Relaxed structures: Fm-3m Na2O(110) on I-42d CuInS2(110)

2 cells of Na2O(110) on 1 of CuInS2(110), with [1-12] along [1-11]; the film is strained by +1.7% and +0.7% in the plane and −0.5% along its normal. The learned potential PET-MAD placed the film on the substrate, for up to three pairs of terminations. DFT then relaxed up to 6 Å on each side of the interface, with the rest of the substrate held and the rest of the film rigid, and the same atoms of each slab alone.

The interface (12 Cu, 12 In, 40 Na, 20 O and 24 S atoms), relaxed in r2SCAN+rVV10:
108
Lattice="6.7768 0 0 -2.3177 6.3681 0 0 0 56" pbc="T T F"
S 1.046 3.769 7.578
S 5.702 0.843 7.701
In 1.35 5.997 8.31
Cu -0.854 2.984 8.378
Cu 2.058 3.312 9.559
S 4.342 3.916 9.647
In 0.067 0.03 9.727
S 2.329 0.976 9.867
S 1.138 4.064 11.552
In 5.593 3.179 11.661
Cu 1.089 6.367 11.661
S 5.591 0.704 11.787
S 2.187 0.704 13.498
Cu 0 0 13.611
In 2.23 3.184 13.611
S 4.546 4.072 13.724
S 5.705 0.888 15.442
In 3.388 0 15.555
Cu -1.159 3.184 15.555
S 1.028 3.888 15.667
S 4.416 3.888 17.385
In 0 0 17.498
Cu 2.23 3.184 17.498
S 2.316 0.888 17.611
S 1.157 4.072 19.329
Cu 3.388 0 19.442
In -1.159 3.184 19.442
S 5.575 0.704 19.554
S 2.187 0.704 21.272
Cu 0 0 21.385
In 2.23 3.184 21.385
S 4.546 4.072 21.498
S 5.705 0.888 23.216
In 3.388 0 23.329
Cu -1.159 3.184 23.329
S 1.028 3.888 23.441
S 4.386 3.904 25.108
In 6.756 0.014 25.31
Cu 2.205 3.197 25.29
S 2.3 0.904 25.36
In -1.131 3.163 27.084
S 1.157 4.105 27.123
Cu 3.382 0.034 27.169
S 5.563 0.71 27.403
S 2.151 0.663 28.987
In 2.237 3.084 29.126
S 4.517 4.111 29.068
Cu 6.673 0.13 29.337
Na 1.726 6.068 30.585
Na -0.71 2.729 30.872
O 1.645 3.584 31.103
O 6.141 0.434 31.296
Na 1.513 1.183 31.447
Na 3.772 4.549 31.491
Na 0.469 4.455 32.948
Na 4.971 1.194 33.075
O 4.988 3.61 33.139
O 2.729 0.437 33.199
Na 2.774 2.768 33.187
Na -1.78 5.983 33.268
Na -0.637 2.818 35.007
O 1.61 3.604 35.031
Na 1.568 5.979 35.045
O 6.144 0.414 35.084
Na 1.617 1.231 35.112
Na 3.845 4.392 35.098
O 2.762 0.418 36.997
Na 5.014 1.214 36.997
Na 2.74 2.806 36.997
O 4.992 3.602 36.997
Na 0.466 4.398 36.997
Na -1.807 5.99 36.997
O 6.15 0.418 38.918
Na 1.625 1.214 38.918
Na -0.648 2.806 38.918
O 1.603 3.602 38.918
Na 3.855 4.398 38.918
Na 1.581 5.99 38.918
O 2.762 0.418 40.839
Na 5.014 1.214 40.839
Na 2.74 2.806 40.839
O 4.992 3.602 40.839
Na 0.466 4.398 40.839
Na -1.807 5.99 40.839
O 6.15 0.418 42.76
Na 1.625 1.214 42.76
Na -0.648 2.806 42.76
O 1.603 3.602 42.76
Na 3.855 4.398 42.76
Na 1.581 5.99 42.76
O 2.764 0.417 44.648
O 4.993 3.602 44.648
Na 5.013 1.217 44.668
Na 2.748 2.801 44.667
Na 0.466 4.401 44.668
Na -1.799 5.985 44.667
Na 1.62 1.219 46.568
Na -0.64 2.803 46.568
Na 3.85 4.403 46.568
Na 1.589 5.987 46.568
O 6.153 0.417 46.655
O 1.606 3.602 46.655
O 2.766 0.42 48.37
O 4.995 3.604 48.37
Na 4.93 1.281 48.532
Na 2.841 2.737 48.526
Na 0.382 4.465 48.532
Na -1.706 5.921 48.526

The strained slab of Fm-3m Na2O(110) alone (40 Na and 20 O atoms), relaxed in r2SCAN+rVV10:
60
Lattice="6.7768 0 0 -2.3177 6.3681 0 0 0 30.72" pbc="T T F"
Na 1.558 1.261 6.706
Na -0.529 2.718 6.713
Na 3.788 4.445 6.706
Na 1.7 5.902 6.713
O 6.171 0.4 6.868
O 1.624 3.584 6.868
O 2.782 0.398 8.584
O 5.011 3.582 8.584
Na 5.027 1.2 8.671
Na 2.767 2.783 8.671
Na 0.48 4.384 8.671
Na -1.781 5.967 8.671
O 6.168 0.399 10.591
Na 1.639 1.199 10.57
Na -0.626 2.783 10.571
O 1.621 3.583 10.591
Na 3.869 4.383 10.57
Na 1.604 5.967 10.571
O 2.778 0.399 12.479
Na 5.03 1.195 12.479
Na 2.756 2.787 12.479
O 5.008 3.583 12.479
Na 0.483 4.379 12.479
Na -1.791 5.971 12.479
O 6.167 0.399 14.4
Na 1.641 1.195 14.4
Na -0.632 2.787 14.4
O 1.619 3.583 14.4
Na 3.871 4.379 14.4
Na 1.597 5.971 14.4
O 2.778 0.399 16.321
Na 5.03 1.195 16.321
Na 2.756 2.787 16.321
O 5.008 3.583 16.321
Na 0.483 4.379 16.321
Na -1.791 5.971 16.321
O 6.167 0.399 18.242
Na 1.641 1.195 18.242
Na -0.632 2.787 18.242
O 1.619 3.583 18.242
Na 3.871 4.379 18.242
Na 1.597 5.971 18.242
O 2.78 0.399 20.13
Na 2.764 2.782 20.149
O 5.009 3.583 20.13
Na -1.783 5.966 20.149
Na 5.029 1.198 20.151
Na 0.482 4.382 20.151
Na -0.624 2.784 22.05
Na 1.605 5.968 22.05
O 6.169 0.399 22.137
Na 1.636 1.201 22.05
O 1.622 3.583 22.137
Na 3.866 4.385 22.05
O 2.782 0.402 23.852
O 5.012 3.586 23.852
Na 4.946 1.262 24.014
Na 2.858 2.718 24.009
Na 0.399 4.446 24.014
Na -1.69 5.902 24.009
